Relaxed surfaces of La2Si2O7 (P21/c)

Miller indices refer to the conventional cell with roughly a = 5.5 Å, b = 8.8 Å, c = 14.2 Å, beta = 112.2°. A slab's termination, or an adsorbate's site, needn't be the most stable one. Unless it was free, the lattice is the bulk crystal's, which may come from another functional.

A (10-2) slab (24 La, 84 O and 24 Si atoms), relaxed in r2SCAN+rVV10:
132
Lattice="8.7635 0 0 0 14.2538 0 0 0 30.7169" pbc="T T F"
La 1.786 2.918 8.249
O 1.302 5.284 8.248
La 2.596 10.045 8.249
O 3.079 12.411 8.248
O 2.371 0.744 8.663
O 2.01 7.871 8.663
O 8.343 3.09 9.088
O 4.802 10.217 9.088
O 3.838 3.26 9.181
Si 2.12 6.352 9.181
O 0.544 10.387 9.181
Si 2.262 13.479 9.181
O 3.674 5.902 9.347
O 0.708 13.029 9.347
La 7.912 5.511 9.609
La 5.234 12.638 9.609
Si 4.294 4.559 10.052
Si 0.087 11.686 10.052
O 5.62 0.579 10.25
O 5.877 4.74 10.217
O 7.525 7.706 10.25
O 7.268 11.867 10.217
O 1.336 6.282 10.633
O 3.045 13.409 10.633
O 1.509 2.715 10.666
Si 8.652 2.756 10.657
O 2.873 9.842 10.666
Si 4.493 9.883 10.657
O 8.024 1.378 11.194
La 3.497 1.604 11.205
O 5.121 8.505 11.194
La 0.885 8.731 11.205
Si 6.534 0.858 11.563
O 8.248 4.052 11.557
O 3.747 4.288 11.561
Si 6.611 7.985 11.563
O 4.898 11.179 11.557
O 0.635 11.415 11.561
O 5.672 1.978 12.406
O 7.473 9.105 12.406
O 6.535 6.702 12.525
O 6.61 13.829 12.525
La 1.689 4.791 12.781
La 2.693 11.918 12.781
La 5.96 4.401 12.927
La 7.185 11.528 12.927
O 3.155 0.088 13.29
O 1.226 7.215 13.29
O 2.526 2.588 13.432
O 1.856 9.715 13.432
Si 2.335 1.183 14.204
O 7.934 5.04 14.175
O 3.972 5.266 14.173
Si 2.047 8.31 14.204
O 5.212 12.167 14.175
O 0.409 12.393 14.173
O 0.77 0.784 14.375
O 3.612 7.911 14.375
La 5.404 0.469 14.568
La 7.741 7.596 14.568
O 5.661 2.938 15.075
Si 4.226 6.583 15.103
O 7.485 10.065 15.075
Si 0.155 13.71 15.103
O 1.404 4.527 15.268
O 2.977 11.654 15.268
O 5.786 6.786 15.449
O 7.359 13.912 15.449
O 3.103 1.248 15.641
Si 8.608 4.73 15.614
O 1.279 8.375 15.641
Si 4.537 11.857 15.614
La 3.36 3.717 16.149
La 1.022 10.844 16.149
O 7.993 3.402 16.342
O 5.152 10.529 16.342
Si 6.429 3.003 16.513
O 8.354 6.047 16.544
O 3.552 6.273 16.541
Si 6.716 10.129 16.513
O 4.791 13.174 16.544
O 0.83 13.4 16.541
O 6.237 1.598 17.285
O 6.908 8.725 17.285
O 5.608 4.097 17.427
O 7.537 11.224 17.427
La 1.578 6.911 17.789
La 2.803 14.038 17.789
La 6.07 6.521 17.936
La 7.075 13.648 17.936
O 2.153 4.61 18.191
O 2.229 11.737 18.191
O 3.091 2.208 18.311
O 1.29 9.334 18.311
O 0.516 0.133 19.16
Si 2.23 3.328 19.154
O 8.129 7.025 19.156
O 3.866 7.26 19.16
Si 2.152 10.455 19.154
O 5.017 14.152 19.156
La 5.267 2.582 19.512
O 0.74 2.807 19.522
La 7.879 9.709 19.512
O 3.642 9.934 19.522
Si 0.111 1.43 20.06
O 7.255 1.47 20.051
O 5.718 5.03 20.083
Si 4.271 8.557 20.06
O 5.891 8.597 20.051
O 7.427 12.157 20.083
O 3.143 3.607 20.467
O 1.495 6.572 20.5
O 1.239 10.734 20.467
O 2.887 13.699 20.5
Si 8.676 6.754 20.665
Si 4.469 13.88 20.665
La 3.53 5.802 21.108
La 0.852 12.929 21.108
O 8.056 5.411 21.37
O 5.09 12.538 21.37
O 4.926 0.925 21.535
Si 6.502 4.961 21.536
O 8.22 8.052 21.535
Si 6.644 12.088 21.536
O 0.42 1.096 21.628
O 3.961 8.223 21.628
O 6.392 3.442 22.054
O 6.753 10.569 22.054
La 6.978 1.268 22.468
O 5.684 6.029 22.468
La 6.168 8.395 22.468
O 7.461 13.156 22.468

A (10-2) slab (24 La, 84 O and 24 Si atoms), relaxed in r2SCAN+rVV10:
132
Lattice="8.7635 0 0 0 14.1644 0 0 0 30.8971" pbc="T T F"
La 6.167 1.214 8.322
O 7.468 5.944 8.317
La 6.978 8.296 8.322
O 5.677 13.027 8.317
O 6.776 3.368 8.74
O 6.369 10.45 8.74
O 3.96 1.06 9.166
O 0.422 8.142 9.166
O 8.218 0.872 9.26
Si 6.653 4.884 9.258
O 4.927 7.955 9.26
Si 6.492 11.966 9.258
O 5.096 5.318 9.419
O 8.05 12.4 9.419
La 0.859 5.722 9.68
La 3.522 12.804 9.68
Si 4.472 6.656 10.131
Si 8.673 13.738 10.131
O 1.239 3.532 10.328
O 2.891 6.474 10.292
O 3.143 10.614 10.328
O 1.49 13.556 10.292
Si 4.27 1.384 10.736
O 5.889 1.416 10.749
O 7.433 4.96 10.709
Si 0.112 8.467 10.736
O 7.256 8.499 10.749
O 5.712 12.043 10.709
La 7.88 2.516 11.284
O 3.645 2.761 11.281
La 5.265 9.599 11.284
O 0.737 9.843 11.281
O 3.855 0.09 11.634
Si 2.149 3.264 11.645
O 5.018 6.926 11.641
O 0.526 7.172 11.634
Si 2.233 10.346 11.645
O 8.127 14.008 11.641
O 1.291 2.144 12.49
O 3.091 9.227 12.49
O 2.212 4.544 12.61
O 2.17 11.627 12.61
La 7.083 6.441 12.866
La 6.062 13.523 12.866
La 2.81 6.825 13.019
La 1.572 13.907 13.019
O 7.534 4.035 13.375
O 5.611 11.117 13.375
O 6.92 1.539 13.517
O 6.225 8.621 13.517
Si 6.717 2.94 14.289
O 4.802 5.966 14.261
O 0.824 6.208 14.265
Si 6.428 10.022 14.289
O 8.343 13.048 14.261
O 3.557 13.291 14.265
O 5.149 3.323 14.46
O 7.996 10.405 14.46
La 1.02 3.657 14.653
La 3.362 10.739 14.653
O 1.282 1.199 15.168
Si 4.537 4.651 15.191
O 3.1 8.281 15.168
Si 8.608 11.733 15.191
O 7.357 6.706 15.368
O 5.788 13.788 15.368
O 2.975 4.459 15.529
O 1.406 11.541 15.529
O 7.482 2.883 15.729
Si 0.155 6.513 15.707
O 5.664 9.965 15.729
Si 4.226 13.596 15.707
La 7.743 0.426 16.244
La 5.402 7.508 16.244
O 3.615 0.759 16.437
O 0.767 7.842 16.437
Si 2.047 1.142 16.608
O 5.206 4.956 16.632
O 0.42 5.199 16.636
Si 2.335 8.224 16.608
O 7.939 12.038 16.632
O 3.962 12.281 16.636
O 1.843 2.543 17.38
O 2.539 9.626 17.38
O 1.229 0.047 17.523
O 3.152 7.129 17.523
La 7.191 4.34 17.878
La 5.954 11.422 17.878
La 2.701 4.724 18.031
La 1.68 11.806 18.031
O 6.594 6.62 18.287
O 6.552 13.702 18.287
O 7.473 1.938 18.407
O 5.672 9.02 18.407
Si 6.615 0.818 19.252
O 4.908 3.992 19.263
O 0.636 4.239 19.256
Si 6.531 7.9 19.252
O 8.237 11.074 19.263
O 3.745 11.321 19.256
O 5.118 1.321 19.616
La 0.884 1.566 19.613
O 8.027 8.403 19.616
La 3.498 8.648 19.613
O 2.875 2.666 20.148
O 1.507 9.748 20.148
Si 4.494 2.698 20.161
O 3.051 6.204 20.188
Si 8.652 9.78 20.161
O 1.331 13.286 20.188
O 7.524 0.55 20.569
O 7.273 4.69 20.605
O 5.621 7.633 20.569
O 5.872 11.773 20.605
Si 0.091 4.509 20.766
Si 4.291 11.591 20.766
La 5.241 5.442 21.217
La 7.904 12.525 21.217
O 0.714 5.847 21.478
O 3.668 12.929 21.478
O 0.545 3.21 21.637
Si 2.271 6.281 21.64
O 3.836 10.292 21.637
Si 2.11 13.363 21.64
O 4.804 3.023 21.731
O 8.342 10.105 21.731
O 1.988 0.714 22.157
O 2.394 7.796 22.157
La 2.597 2.868 22.575
O 3.087 5.22 22.581
La 1.785 9.95 22.575
O 1.295 12.302 22.581

A (102) slab (32 La, 112 O and 32 Si atoms), relaxed in r2SCAN+rVV10:
176
Lattice="8.7635 0 0 0 20.7765 0 0 0 29.1" pbc="T T F"
O 6.365 10.223 7.956
O 6.78 20.612 7.956
O 1.318 6.336 8.289
O 3.064 16.725 8.289
O 7.437 2.5 8.491
O 5.708 12.888 8.491
O 4.952 6.234 8.726
O 7.576 7.257 8.689
Si 0.352 7.479 8.697
O 8.193 16.622 8.726
O 5.569 17.646 8.689
Si 4.03 17.867 8.697
O 3.363 9.809 8.757
O 1.019 20.197 8.757
Si 6.639 1.125 8.886
Si 6.507 11.513 8.886
O 5.069 1.458 9.199
La 6.913 4.871 9.217
La 5.446 8.517 9.184
O 8.077 11.846 9.199
La 6.232 15.259 9.217
La 7.699 18.906 9.184
O 0.884 8.852 9.274
O 3.498 19.24 9.274
La 0.816 1.726 9.583
La 3.107 5.408 9.633
La 3.566 12.114 9.583
La 1.275 15.797 9.633
O 2.878 2.834 9.713
O 1.503 13.222 9.713
Si 2.388 9.204 9.893
Si 1.994 19.592 9.893
Si 4.361 2.459 10.249
Si 0.021 12.847 10.249
O 7.407 0.674 10.307
O 5.085 3.928 10.281
O 5.738 11.062 10.307
O 8.061 14.317 10.281
O 0.226 4.166 10.379
O 4.155 14.555 10.379
O 3.051 7.825 10.459
O 1.331 18.214 10.459
O 2.254 10.331 11.026
O 2.128 20.719 11.026
O 6.587 5.979 11.318
O 6.559 16.368 11.318
O 5.802 8.555 11.693
O 7.343 18.943 11.693
O 4.526 1.96 11.793
O 8.619 12.349 11.793
Si 0.082 3.624 11.905
Si 4.3 14.012 11.905
O 0.843 2.18 11.967
O 3.538 12.568 11.967
O 3.171 5.466 12.068
O 1.211 15.854 12.068
O 7.319 3.242 12.278
Si 6.589 7.257 12.293
O 5.827 13.63 12.278
Si 6.556 17.646 12.293
La 7.014 0.753 12.641
La 6.131 11.141 12.641
O 8.112 7.634 12.728
O 5.033 18.023 12.728
La 5.357 4.286 12.796
La 7.788 14.675 12.796
La 3.505 7.877 12.903
La 0.876 18.265 12.903
O 0.734 4.666 12.981
O 3.648 15.055 12.981
La 2.681 1.043 13.082
La 1.701 11.432 13.082
Si 2.291 4.921 13.354
Si 2.091 15.309 13.354
O 5.683 6.781 13.583
O 1.559 8.88 13.595
O 8.128 10.173 13.627
O 7.463 17.169 13.583
O 2.823 19.269 13.595
O 5.017 20.561 13.627
O 3.048 3.561 13.845
Si 8.741 8.68 13.802
O 4.082 10.268 13.759
O 1.334 13.949 13.845
Si 4.404 19.068 13.802
O 0.3 20.656 13.759
O 2.486 6.073 14.465
O 1.896 16.461 14.465
O 6.278 1.998 14.635
O 6.868 12.386 14.635
O 5.716 4.51 15.255
O 8.464 8.192 15.341
Si 4.359 9.78 15.298
O 7.429 14.898 15.255
O 4.682 18.58 15.341
Si 0.023 20.168 15.298
O 3.081 1.291 15.517
O 3.747 8.287 15.473
O 5.941 9.579 15.505
O 1.301 11.679 15.517
O 0.635 18.675 15.473
O 7.204 19.967 15.505
Si 6.472 3.151 15.746
Si 6.673 13.539 15.746
La 6.083 7.028 16.018
La 7.063 17.416 16.018
O 8.029 3.405 16.119
O 5.116 13.793 16.119
La 5.258 0.194 16.197
La 7.887 10.583 16.197
La 3.406 3.785 16.304
La 0.976 14.173 16.304
O 0.651 0.437 16.372
O 3.731 10.825 16.372
La 1.75 7.318 16.459
La 2.632 17.707 16.459
Si 2.174 0.814 16.807
O 1.445 4.829 16.822
Si 2.207 11.202 16.807
O 2.937 15.217 16.822
O 5.592 2.605 17.032
O 7.553 12.993 17.032
O 7.92 5.891 17.133
O 5.225 16.28 17.133
Si 8.682 4.448 17.195
Si 4.464 14.836 17.195
O 4.237 6.111 17.308
O 0.144 16.499 17.308
O 1.421 9.905 17.407
O 2.961 20.293 17.407
O 2.177 2.092 17.782
O 2.205 12.48 17.782
O 6.636 8.128 18.074
O 6.509 18.517 18.074
O 5.713 0.246 18.641
O 7.432 10.634 18.641
O 8.537 3.905 18.721
O 4.608 14.293 18.721
O 3.679 4.143 18.819
O 1.357 7.398 18.794
O 0.703 14.531 18.819
O 3.025 17.786 18.794
Si 4.402 5.612 18.851
Si 8.743 16.001 18.851
Si 6.77 9.256 19.207
Si 6.375 19.644 19.207
O 5.885 5.238 19.387
O 7.26 15.626 19.387
La 5.657 2.663 19.467
La 7.947 6.346 19.517
La 7.489 13.051 19.467
La 5.198 16.734 19.517
O 5.265 9.607 19.826
O 7.88 19.996 19.826
La 1.85 3.2 19.883
O 3.695 6.613 19.901
La 1.064 9.942 19.916
La 2.531 13.589 19.883
O 0.687 17.001 19.901
La 3.318 20.33 19.916
Si 2.125 6.946 20.214
Si 2.257 17.334 20.214
O 7.745 8.651 20.343
O 5.401 19.039 20.343
Si 8.411 0.592 20.403
O 1.187 0.814 20.411
O 3.811 1.838 20.374
Si 4.734 10.98 20.403
O 3.194 11.202 20.411
O 0.571 12.226 20.374
O 1.326 5.571 20.609
O 3.056 15.959 20.609
O 7.446 1.735 20.811
O 5.7 12.123 20.811
O 1.983 8.236 21.144
O 2.398 18.624 21.144

A (001) slab (8 La, 28 O and 8 Si atoms), relaxed in r2SCAN+rVV10:
44
Lattice="5.4034 0 0 0 8.7635 0 0 0 28.6396" pbc="T T F"
O 2.627 0.267 7.559
O 5.087 1.173 7.748
La 1.6 1.996 8.347
Si 4.014 0.13 8.364
O 4.499 7.405 8.665
O 3.61 0.871 9.854
O 3.087 3.412 9.923
O 1.75 6.192 9.893
La 4.076 5.685 9.953
O 0.229 2.697 10.288
Si 4.091 2.265 10.567
Si 1.5 6.483 11.445
O 0.144 5.706 11.937
O 1.444 8.055 11.859
O 3.759 2.269 12.15
La 1.565 3.447 12.215
O 2.77 5.741 12.187
O 1.047 1.486 13.305
Si 1.38 8.675 13.366
La 4.182 6.023 14.16
O 0.146 8.042 14.222
O 2.739 8.398 14.22
O 2.849 3.66 14.418
O 0.256 4.016 14.419
La 4.216 1.642 14.479
Si 1.615 4.293 15.273
O 1.949 5.868 15.335
La 1.431 7.829 16.424
O 0.226 1.359 16.452
O 4.64 6.65 16.49
O 2.852 1.324 16.703
O 1.551 3.673 16.781
Si 1.495 2.102 17.194
Si 4.308 6.647 18.072
O 2.767 7.079 18.351
La 4.322 1.303 18.687
O 1.245 1.81 18.747
O 5.312 7.794 18.717
O 4.789 5.253 18.786
O 3.9 3.023 19.975
Si 4.385 4.512 20.276
La 1.395 6.377 20.292
O 3.312 5.554 20.891
O 0.368 4.649 21.081

A (10-2) slab (40 La, 140 O and 40 Si atoms), relaxed in r2SCAN+rVV10 with the first 84 atoms held:
220
Lattice="8.7635 0 0 0 14.2538 0 0 0 40.6801" pbc="T T F"
O 3.047 1.305 15.613
Si 8.673 4.762 15.638
O 1.335 8.432 15.613
Si 4.472 11.889 15.638
La 3.424 3.715 16.189
La 0.958 10.842 16.189
O 8.056 3.43 16.342
O 5.09 10.557 16.342
Si 6.509 2.984 16.527
O 3.646 6.272 16.54
Si 6.637 10.111 16.527
O 0.735 13.399 16.54
O 8.411 6.083 16.557
O 4.734 13.21 16.557
O 6.392 1.612 17.36
O 5.653 4.077 17.412
O 6.753 8.739 17.36
O 7.492 11.204 17.412
La 1.655 6.924 17.783
La 2.727 14.051 17.783
La 6.037 6.481 17.915
La 7.108 13.608 17.915
O 3.111 2.202 18.287
O 2.372 4.667 18.339
O 1.271 9.329 18.287
O 2.01 11.794 18.339
O 0.352 0.196 19.142
O 4.03 7.322 19.142
O 5.117 0.007 19.158
Si 2.255 3.294 19.172
O 8.028 7.134 19.158
Si 2.127 10.421 19.172
O 0.708 2.848 19.357
O 3.674 9.975 19.357
La 5.34 2.564 19.509
La 7.806 9.691 19.509
Si 0.09 1.517 20.06
O 5.716 4.973 20.085
Si 4.291 8.644 20.06
O 7.429 12.1 20.085
O 1.482 6.675 20.324
O 2.9 13.802 20.324
O 7.282 1.696 20.356
O 5.863 8.823 20.356
O 3.047 3.398 20.595
Si 8.673 6.855 20.62
O 1.335 10.525 20.595
Si 4.472 13.982 20.62
La 3.424 5.808 21.171
La 0.958 12.934 21.171
O 8.056 5.523 21.323
O 5.09 12.65 21.323
O 4.734 1.049 21.539
O 0.735 1.238 21.522
Si 6.509 5.077 21.509
O 8.411 8.176 21.539
O 3.646 8.365 21.522
Si 6.637 12.204 21.509
O 6.392 3.705 22.341
O 6.753 10.832 22.341
O 5.653 6.17 22.393
O 7.492 13.297 22.393
La 2.727 1.89 22.765
La 1.655 9.017 22.765
La 7.108 1.447 22.897
La 6.037 8.574 22.897
O 3.111 4.295 23.268
O 2.372 6.76 23.32
O 1.271 11.421 23.268
O 2.01 13.887 23.32
O 5.117 2.1 24.14
O 0.352 2.288 24.123
O 8.028 9.227 24.14
O 4.03 9.415 24.123
Si 2.255 5.387 24.153
Si 2.127 12.514 24.153
O 0.708 4.941 24.338
O 3.674 12.068 24.338
La 5.34 4.657 24.491
La 7.806 11.784 24.491
Si 0.09 3.609 25.042
Si 4.291 10.736 25.042
O 5.716 7.066 25.067
O 7.429 14.193 25.067
La 1.773 2.925 8.245
La 2.609 10.052 8.245
O 1.303 5.292 8.257
O 3.078 12.419 8.257
O 2.373 0.752 8.68
O 2.009 7.879 8.68
O 8.326 3.098 9.088
O 4.82 10.225 9.088
O 3.826 3.275 9.176
Si 2.121 6.357 9.192
O 0.556 10.402 9.176
Si 2.261 13.484 9.192
O 3.676 5.913 9.362
O 0.706 13.04 9.362
La 7.911 5.524 9.624
La 5.234 12.651 9.624
Si 4.296 4.563 10.056
Si 0.086 11.69 10.056
O 5.61 0.61 10.222
O 5.88 4.739 10.217
O 7.535 7.737 10.222
O 7.266 11.865 10.217
O 1.497 2.722 10.645
O 1.337 6.283 10.644
O 2.884 9.849 10.645
O 3.045 13.41 10.644
Si 8.642 2.759 10.653
Si 4.503 9.886 10.653
O 8.012 1.382 11.198
La 3.478 1.618 11.191
O 5.133 8.509 11.198
La 0.903 8.745 11.191
Si 6.514 0.866 11.545
Si 6.631 7.993 11.545
O 8.244 4.051 11.564
O 3.758 4.283 11.567
O 4.901 11.177 11.564
O 0.624 11.41 11.567
O 5.661 1.981 12.405
O 7.485 9.108 12.405
O 6.589 6.687 12.484
O 6.556 13.814 12.484
La 1.7 4.806 12.793
La 2.682 11.933 12.793
La 6.001 4.398 12.931
La 7.144 11.524 12.931
O 3.122 0.106 13.288
O 1.26 7.233 13.288
O 2.444 2.589 13.38
O 1.937 9.716 13.38
Si 2.279 1.202 14.182
O 8.021 5.044 14.178
O 4.006 5.241 14.166
Si 2.102 8.329 14.182
O 5.124 12.171 14.178
O 0.376 12.368 14.166
O 0.725 0.765 14.359
O 3.657 7.892 14.359
La 5.357 0.466 14.537
La 7.788 7.593 14.537
O 5.718 2.886 15.1
Si 4.279 6.565 15.077
O 7.427 10.012 15.1
Si 0.103 13.692 15.077
O 1.48 4.577 15.335
O 2.902 11.704 15.335
O 5.848 6.744 15.39
O 7.298 13.871 15.39
O 2.916 1.627 25.291
O 7.284 3.794 25.345
O 1.466 8.754 25.291
O 5.862 10.921 25.345
Si 4.485 1.806 25.603
O 3.045 5.486 25.58
Si 8.661 8.933 25.603
O 1.336 12.613 25.58
La 0.975 0.779 26.143
La 3.407 7.906 26.143
O 5.107 0.479 26.321
O 8.039 7.606 26.321
Si 6.661 0.042 26.498
O 4.758 3.131 26.514
O 0.742 3.327 26.502
Si 6.484 7.169 26.498
O 8.387 10.258 26.514
O 3.64 10.454 26.502
O 6.319 5.782 27.3
O 6.826 12.909 27.3
O 7.504 1.139 27.392
O 5.642 8.266 27.392
La 2.762 3.974 27.749
La 1.619 11.101 27.749
La 7.064 3.565 27.887
La 6.081 10.692 27.887
O 2.174 1.684 28.196
O 2.207 8.811 28.196
O 3.103 6.39 28.275
O 1.279 13.517 28.275
Si 2.133 0.379 29.135
O 5.006 4.089 29.113
O 0.519 4.321 29.116
Si 2.249 7.505 29.135
O 8.14 11.215 29.113
O 3.862 11.448 29.116
La 5.285 6.753 29.489
O 0.752 6.989 29.482
La 7.86 13.88 29.489
O 3.63 14.116 29.482
O 7.427 2.088 30.036
Si 0.122 5.613 30.027
O 7.266 5.649 30.035
O 5.719 9.215 30.036
Si 4.26 12.74 30.027
O 5.879 12.776 30.035
O 1.228 0.634 30.458
O 2.884 3.633 30.463
O 3.153 7.761 30.458
O 1.498 10.76 30.463
Si 4.468 3.808 30.624
Si 8.677 10.935 30.624
La 0.853 2.848 31.056
La 3.529 9.975 31.056
O 5.088 2.459 31.318
O 8.058 9.586 31.318
Si 6.642 2.014 31.488
O 4.937 5.096 31.504
Si 6.503 9.141 31.488
O 8.208 12.223 31.504
O 0.438 5.273 31.592
O 3.944 12.4 31.592
O 6.754 0.492 32
O 6.391 7.619 32
O 7.46 3.079 32.423
La 6.991 5.446 32.435
O 5.685 10.206 32.423
La 6.155 12.573 32.435

A (011) slab (16 La, 56 O and 16 Si atoms), relaxed in r2SCAN+rVV10 with the first 38 atoms held:
88
Lattice="5.4034 0 0 -0.1175 15.7953 0 0 0 30.1338" pbc="T T F"
O 2.69 0.822 12.074
O 1.659 9.422 12.418
O 4.454 10.817 12.558
O 2.708 4.061 12.693
La 4.037 14.746 12.869
Si 1.338 0.883 12.986
O 0.11 4.306 12.99
O 0.07 7.348 12.989
O 2.661 7.138 13.053
Si 1.423 8.166 13.396
O 2.753 12.594 13.576
Si 1.469 3.734 13.687
Si 4.112 11.732 13.837
O 0.984 15.292 13.77
O -0.052 12.775 13.917
O 1.336 2.143 14.005
La 4.057 5.67 14.494
O 1.811 4.563 15.023
O 1.425 8.623 14.951
O 3.592 14.886 15.111
O 3.979 10.826 15.183
La 1.346 13.779 15.64
O 4.185 1.51 16.129
O 0.052 6.674 16.217
Si 1.292 7.717 16.297
O 4.419 4.157 16.364
Si 3.935 15.715 16.447
O 2.65 6.855 16.557
Si 3.981 11.283 16.738
Si 4.183 2.771 17.148
O -0.07 12.101 17.144
O 2.742 12.31 17.081
O -0.11 15.143 17.143
La 1.366 4.703 17.265
O 2.695 15.388 17.441
O 0.949 8.632 17.576
O 3.744 10.026 17.716
O 2.83 2.831 18.06
O 3.505 9.909 7.76
O 3.086 6.811 7.917
La 1.647 8.715 8.463
O 0.1 1.669 8.843
O 4.135 12.338 8.86
Si 3.968 10.721 9.061
O 4.433 14.975 9.109
Si 1.2 2.698 9.223
O 2.627 2.085 9.398
Si 3.701 6.517 9.354
O 5.193 7.089 9.762
O -0.065 10.147 9.758
Si 4.087 13.607 9.863
La 1.132 15.522 9.889
O 0.693 3.944 10.02
O 3.443 5.099 10.136
O 2.747 10.443 10.128
O 2.641 7.534 10.239
O 2.674 13.716 10.686
O 5.279 13.55 11.016
La 4.049 2.899 11.126
La 1.324 5.841 11.273
La 4.075 8.804 11.592
La 1.33 11.672 11.707
O 0.135 0.967 11.852
O -0.018 2.686 18.282
La 4.074 7.777 18.427
La 1.329 10.645 18.542
La 4.079 13.608 18.861
La 1.472 0.755 19.008
O 0.124 5.899 19.117
O 2.729 5.733 19.447
O 2.763 11.915 19.895
O 2.656 9.006 20.006
O 1.961 14.35 19.998
O 4.711 15.504 20.113
La 4.271 3.927 20.245
Si 1.317 5.842 20.271
O 0.065 9.301 20.376
O 0.21 12.36 20.372
O 2.894 1.569 20.735
Si 1.703 12.932 20.78
Si 4.321 0.955 20.91
O 0.97 4.474 21.025
Si 1.435 8.728 21.072
O 0.017 1.985 21.291
O 1.268 7.111 21.274
La 3.756 10.734 21.671
O 2.317 12.638 22.217
O 1.898 9.54 22.374

A (10-2) slab (32 La, 112 O and 32 Si atoms), relaxed in r2SCAN+rVV10:
176
Lattice="8.7635 0 0 0 14.1644 0 0 0 35.9102" pbc="T T F"
La 6.162 1.246 8.335
O 7.463 5.977 8.341
La 6.983 8.328 8.335
O 5.682 13.059 8.341
O 6.78 3.399 8.768
O 6.366 10.481 8.768
O 3.957 1.092 9.182
O 0.425 8.174 9.182
O 8.212 0.898 9.271
Si 6.65 4.916 9.282
O 4.933 7.98 9.271
Si 6.495 11.998 9.282
O 5.091 5.344 9.445
O 8.054 12.426 9.445
La 0.856 5.751 9.707
La 3.526 12.834 9.707
Si 4.47 6.688 10.147
Si 8.676 13.77 10.147
O 1.237 3.548 10.323
O 2.887 6.514 10.306
O 3.145 10.631 10.323
O 1.495 13.596 10.306
O 7.43 4.996 10.735
O 5.715 12.078 10.735
Si 4.269 1.42 10.751
O 5.888 1.446 10.76
Si 0.113 8.502 10.751
O 7.258 8.528 10.76
La 7.876 2.543 11.291
O 3.645 2.799 11.293
La 5.269 9.625 11.291
O 0.736 9.881 11.293
Si 2.144 3.295 11.645
Si 2.238 10.377 11.645
O 3.854 0.129 11.653
O 5.009 6.964 11.658
O 0.528 7.211 11.653
O 8.136 14.046 11.658
O 1.292 2.176 12.499
O 3.09 9.258 12.499
O 2.185 4.59 12.594
O 2.197 11.672 12.594
La 7.073 6.465 12.888
La 6.073 13.547 12.888
La 2.786 6.86 13.032
La 1.596 13.943 13.032
O 7.526 4.058 13.386
O 5.619 11.14 13.386
O 6.899 1.565 13.518
O 6.246 8.648 13.518
Si 6.704 2.962 14.296
O 4.79 6.013 14.269
O 0.761 6.238 14.266
Si 6.441 10.044 14.296
O 8.355 13.095 14.269
O 3.621 13.32 14.266
O 5.138 3.362 14.456
O 8.007 10.444 14.456
La 1.002 3.693 14.651
La 3.38 10.775 14.651
O 1.317 1.267 15.194
Si 4.523 4.689 15.181
O 3.064 8.349 15.194
Si 8.622 11.771 15.181
O 7.304 6.702 15.436
O 5.841 13.784 15.436
O 2.955 4.517 15.497
O 1.426 11.599 15.497
O 7.471 2.896 15.733
Si 0.113 6.522 15.724
O 5.674 9.978 15.733
Si 4.269 13.604 15.724
La 7.794 0.464 16.283
La 5.351 7.547 16.283
O 3.661 0.774 16.433
O 0.72 7.856 16.433
Si 2.106 1.181 16.622
O 5.174 4.972 16.637
Si 2.276 8.264 16.622
O 7.971 12.054 16.637
O 0.389 5.21 16.651
O 3.993 12.292 16.651
O 1.966 2.557 17.444
O 2.416 9.639 17.444
O 1.261 0.087 17.51
O 3.121 7.169 17.51
La 7.159 4.368 17.884
La 5.987 11.45 17.884
La 2.777 4.78 18.026
La 1.605 11.862 18.026
O 7.503 1.979 18.4
O 5.643 9.061 18.4
O 6.348 6.592 18.466
O 6.798 13.674 18.466
Si 6.658 0.885 19.288
O 4.771 3.938 19.259
O 0.793 4.176 19.273
Si 6.488 7.967 19.288
O 8.375 11.02 19.259
O 3.589 11.259 19.273
O 5.102 1.292 19.478
O 8.043 8.375 19.478
La 0.969 1.601 19.628
La 3.413 8.684 19.628
Si 4.495 2.627 20.186
O 3.09 6.252 20.178
Si 8.651 9.709 20.186
O 1.292 13.334 20.178
O 7.337 4.631 20.414
O 5.808 11.714 20.414
O 2.922 2.446 20.474
O 1.459 9.528 20.474
O 7.446 0.799 20.716
Si 0.141 4.459 20.729
O 5.699 7.881 20.716
Si 4.241 11.541 20.729
La 5.384 5.455 21.259
La 7.762 12.538 21.259
O 0.757 5.786 21.454
O 3.625 12.869 21.454
O 5.142 2.91 21.644
O 0.408 3.135 21.642
Si 2.322 6.186 21.615
O 8.003 9.992 21.644
O 3.974 10.217 21.642
Si 2.06 13.268 21.615
O 1.865 0.501 22.392
O 2.517 7.583 22.392
O 3.145 5.09 22.524
O 1.237 12.173 22.524
La 7.168 2.288 22.878
La 5.977 9.37 22.878
La 2.691 2.683 23.022
La 1.691 9.765 23.022
O 6.567 4.558 23.316
O 6.578 11.64 23.316
O 5.674 6.972 23.412
O 7.472 14.054 23.412
O 4.91 1.937 24.258
O 0.627 2.184 24.252
Si 6.525 5.853 24.265
O 8.236 9.019 24.258
O 3.754 9.266 24.252
Si 6.62 12.935 24.265
O 8.027 6.349 24.617
La 3.494 6.605 24.62
O 5.118 13.431 24.617
La 0.888 13.688 24.62
O 2.876 0.62 25.15
Si 4.495 0.646 25.159
O 3.048 4.152 25.175
O 1.506 7.702 25.15
Si 8.651 7.728 25.159
O 1.334 11.234 25.175
O 7.269 2.634 25.605
O 5.619 5.6 25.587
O 5.876 9.716 25.605
O 7.527 12.682 25.587
Si 0.088 2.46 25.763
Si 4.294 9.542 25.763
La 5.238 3.397 26.203
La 7.908 10.479 26.203
O 0.71 3.804 26.465
O 3.672 10.886 26.465
O 0.551 1.168 26.639
Si 2.269 4.232 26.628
O 3.83 8.25 26.639
Si 2.113 11.315 26.628
O 4.806 0.974 26.728
O 8.339 8.056 26.728
O 2.398 5.749 27.142
O 1.984 12.831 27.142
La 2.601 0.82 27.576
O 3.082 3.171 27.57
La 1.78 7.902 27.576
O 1.3 10.253 27.57
